Relaxed structures: Pm-3m ScPt(110) on Fm-3m KF(100)

8 cells of ScPt(110) on 9 of KF(100), with [1-12] along [01-3]; the film is strained by +4.4% and −1.6% in the plane and −0.9% along its normal. The learned potential PET-MAD placed the film on the substrate, for up to three pairs of terminations. DFT then relaxed up to 6 Å on each side of the interface, with the rest of the substrate held and the rest of the film rigid, and the same atoms of each slab alone.

The interface (63 F, 63 K, 40 Pt and 40 Sc atoms), relaxed in r2SCAN+rVV10:
206
Lattice="3.7311 7.4622 0 -14.9244 3.7311 0 0 0 43.2" pbc="T T F"
K 0 0 7.583
F -5.597 1.864 7.605
F -1.866 1.864 7.605
K -11.193 3.731 7.583
K -7.462 3.731 7.583
K -3.731 3.731 7.583
K 0 3.731 7.583
F -13.059 5.595 7.605
F -9.328 5.595 7.605
F -5.597 5.595 7.605
F -1.866 5.595 7.605
F 1.865 5.595 7.605
K -11.193 7.462 7.583
K -7.462 7.462 7.583
K -3.731 7.462 7.583
K 0 7.462 7.583
F -9.328 9.326 7.605
F -5.597 9.327 7.605
F 0.004 0.005 10.217
K -5.588 1.873 10.229
K -1.857 1.873 10.229
F -11.19 3.736 10.217
F -7.459 3.736 10.217
F -3.728 3.736 10.217
F 0.004 3.737 10.217
K -13.05 5.604 10.229
K -9.319 5.604 10.229
K -5.588 5.604 10.229
K -1.857 5.604 10.229
K 1.875 5.604 10.229
F -11.19 7.468 10.217
F -7.459 7.468 10.217
F -3.728 7.468 10.217
F 0.004 7.468 10.217
K -9.319 9.335 10.229
K -5.588 9.335 10.229
K 0 0 12.873
F -5.597 1.866 12.873
F -1.866 1.866 12.873
K -11.193 3.731 12.873
K -7.462 3.731 12.873
K -3.731 3.731 12.873
K 0 3.731 12.873
F -13.059 5.597 12.873
F -9.328 5.597 12.873
F -5.597 5.597 12.873
F -1.866 5.597 12.873
F 1.866 5.597 12.873
K -11.193 7.462 12.873
K -7.462 7.462 12.873
K -3.731 7.462 12.873
K 0 7.462 12.873
F -9.328 9.328 12.873
F -5.597 9.328 12.873
F 0 0 15.511
K -5.597 1.866 15.511
K -1.866 1.866 15.511
F -11.193 3.731 15.511
F -7.462 3.731 15.511
F -3.731 3.731 15.511
F 0 3.731 15.511
K -13.059 5.597 15.511
K -9.328 5.597 15.511
K -5.597 5.597 15.511
K -1.866 5.597 15.511
K 1.866 5.597 15.511
F -11.193 7.462 15.511
F -7.462 7.462 15.511
F -3.731 7.462 15.511
F 0 7.462 15.511
K -9.328 9.328 15.511
K -5.597 9.328 15.511
K 0 0 18.15
F -5.597 1.866 18.15
F -1.866 1.866 18.15
K -11.193 3.731 18.15
K -7.462 3.731 18.15
K -3.731 3.731 18.15
K 0 3.731 18.15
F -13.059 5.597 18.15
F -9.328 5.597 18.15
F -5.597 5.597 18.15
F -1.866 5.597 18.15
F 1.866 5.597 18.15
K -11.193 7.462 18.15
K -7.462 7.462 18.15
K -3.731 7.462 18.15
K 0 7.462 18.15
F -9.328 9.328 18.15
F -5.597 9.328 18.15
F -7.447 3.666 20.711
K -9.273 5.622 20.681
K -5.652 5.576 20.676
F -7.476 7.535 20.712
K -5.596 9.332 20.661
K -5.673 1.818 20.82
F -3.729 3.604 20.844
F -11.236 3.821 20.778
F -3.688 7.38 20.774
F -11.2 7.598 20.845
K -9.253 9.383 20.821
K -1.883 1.832 20.901
K -1.946 5.517 20.865
K 1.878 5.635 20.904
K -12.98 5.681 20.874
F -0.003 3.732 20.972
F -14.893 3.784 20.962
F -0.039 7.415 20.963
F -5.599 9.336 23.04
F -5.794 5.333 23.051
F -9.141 5.891 23.057
K -7.632 3.693 23.479
K -10.718 4.023 23.529
K -4.199 7.189 23.514
K -7.287 7.509 23.467
K -4.174 3.506 23.664
K -0.015 3.756 23.742
K -14.718 3.936 23.728
K -0.244 7.311 23.726
K -10.762 7.727 23.666
F -2.058 1.764 24.157
F -2.264 5.244 24.16
F 2.02 5.768 24.158
F -12.688 6.017 24.168
F -2.398 8.781 24.204
F -8.836 9.951 24.21
Sc -2.101 1.735 26.308
Sc -2.446 5.123 26.305
Sc 2.056 5.808 26.307
Sc -12.517 6.155 26.308
Sc -2.769 8.484 26.296
Sc -8.477 10.258 26.299
Pt -5.623 9.38 26.625
Pt -4.584 3.076 26.746
Pt -9.859 5.093 26.656
Pt -5.102 6.189 26.656
Sc -7.737 7.203 26.729
Pt -10.387 8.204 26.749
Pt -0.018 3.773 26.77
Sc -7.23 4.087 26.765
Pt -14.575 4.192 26.774
Pt -0.395 7.091 26.773
Pt -2.305 3.398 28.749
Sc -9.684 3.475 28.738
Pt -12.246 4.592 28.708
Pt -2.724 6.679 28.707
Sc -5.293 7.807 28.731
Sc -4.385 1.308 28.78
Sc 0.184 2.119 28.814
Pt -6.974 2.352 28.797
Sc -4.813 4.608 28.812
Sc -0.232 5.432 28.812
Sc -10.146 6.668 28.811
Pt 1.841 7.513 28.784
Pt -12.657 7.891 28.754
Pt -8.001 8.915 28.79
Sc -10.594 9.974 28.783
Pt -7.448 5.69 28.888
Sc -2.139 1.677 31.051
Pt -4.704 2.843 31.051
Sc -11.933 3.076 31.051
Pt -0.04 3.776 31.051
Sc -7.269 4.009 31.051
Pt -14.498 4.242 31.051
Sc -2.605 4.942 31.051
Pt -9.834 5.175 31.051
Sc 2.059 5.874 31.051
Pt -5.171 6.108 31.051
Sc -12.4 6.341 31.051
Pt -0.507 7.04 31.051
Sc -7.736 7.274 31.051
Sc -3.072 8.206 31.051
Pt -10.301 8.44 31.051
Pt -5.637 9.372 31.051
Sc -4.481 1.211 33.322
Sc 0.183 2.144 33.322
Sc -9.612 3.543 33.322
Sc -4.948 4.476 33.322
Sc -0.284 5.408 33.322
Sc -10.078 6.807 33.322
Sc -5.414 7.74 33.322
Sc -10.544 10.072 33.322
Pt -7.053 2.372 33.365
Pt -2.389 3.305 33.365
Pt -12.183 4.704 33.365
Pt -7.519 5.637 33.365
Pt -2.855 6.569 33.365
Pt 1.809 7.502 33.365
Pt -12.649 7.968 33.365
Pt -7.986 8.901 33.365
Pt -4.722 2.842 35.397
Pt -0.058 3.775 35.397
Pt -14.517 4.241 35.397
Pt -9.853 5.174 35.397
Pt -5.189 6.107 35.397
Pt -0.525 7.039 35.397
Pt -10.319 8.439 35.397
Pt -5.655 9.371 35.397
Sc -2.151 1.679 35.612
Sc -11.945 3.078 35.612
Sc -7.282 4.011 35.612
Sc -2.618 4.943 35.612
Sc 2.046 5.876 35.612
Sc -12.412 6.343 35.612
Sc -7.748 7.275 35.612
Sc -3.084 8.208 35.612

The strained slab of Pm-3m ScPt(110) alone (40 Pt and 40 Sc atoms), relaxed in r2SCAN+rVV10:
80
Lattice="3.7311 7.4622 0 -14.9244 3.7311 0 0 0 22.4" pbc="T T F"
Sc -2.124 1.689 6.639
Sc -11.918 3.088 6.639
Sc -7.254 4.021 6.639
Sc -2.59 4.953 6.639
Sc 2.074 5.886 6.639
Sc -12.384 6.353 6.639
Sc -7.721 7.285 6.639
Sc -3.057 8.218 6.639
Pt -4.694 2.851 6.854
Pt -0.03 3.784 6.854
Pt -14.488 4.25 6.854
Pt -9.824 5.183 6.854
Pt -5.16 6.116 6.854
Pt -0.497 7.049 6.854
Pt -10.291 8.448 6.854
Pt -5.627 9.381 6.854
Sc -4.454 1.219 8.93
Sc 0.209 2.152 8.93
Pt -7.022 2.385 8.884
Pt -2.358 3.317 8.884
Sc -9.585 3.551 8.93
Sc -4.921 4.484 8.93
Pt -12.152 4.717 8.884
Sc -0.257 5.417 8.93
Pt -7.488 5.649 8.884
Pt -2.824 6.582 8.884
Sc -10.051 6.816 8.93
Pt 1.84 7.515 8.884
Sc -5.387 7.749 8.93
Pt -12.618 7.981 8.884
Pt -7.954 8.914 8.884
Sc -10.517 10.081 8.93
Sc -2.125 1.685 11.2
Pt -4.69 2.851 11.2
Sc -11.919 3.084 11.2
Pt -0.026 3.784 11.2
Sc -7.255 4.017 11.2
Pt -14.484 4.25 11.2
Sc -2.591 4.95 11.2
Pt -9.82 5.183 11.2
Sc 2.072 5.882 11.2
Pt -5.157 6.116 11.2
Sc -12.386 6.349 11.2
Pt -0.493 7.048 11.2
Sc -7.722 7.282 11.2
Sc -3.058 8.214 11.2
Pt -10.287 8.448 11.2
Pt -5.623 9.38 11.2
Sc -4.467 1.219 13.471
Sc 0.196 2.152 13.471
Pt -7.039 2.38 13.514
Pt -2.375 3.313 13.514
Sc -9.598 3.551 13.471
Sc -4.934 4.484 13.471
Pt -12.169 4.712 13.514
Sc -0.27 5.416 13.471
Pt -7.505 5.645 13.514
Pt -2.841 6.577 13.514
Sc -10.064 6.815 13.471
Pt 1.823 7.51 13.514
Sc -5.4 7.748 13.471
Pt -12.636 7.976 13.514
Pt -7.972 8.909 13.514
Sc -10.531 10.08 13.471
Pt -4.708 2.85 15.546
Pt -0.045 3.783 15.546
Pt -14.503 4.249 15.546
Pt -9.839 5.182 15.546
Pt -5.175 6.115 15.546
Pt -0.511 7.047 15.546
Pt -10.305 8.447 15.546
Pt -5.641 9.379 15.546
Sc -2.137 1.687 15.761
Sc -11.931 3.086 15.761
Sc -7.268 4.019 15.761
Sc -2.604 4.951 15.761
Sc 2.06 5.884 15.761
Sc -12.398 6.351 15.761
Sc -7.734 7.283 15.761
Sc -3.07 8.216 15.761
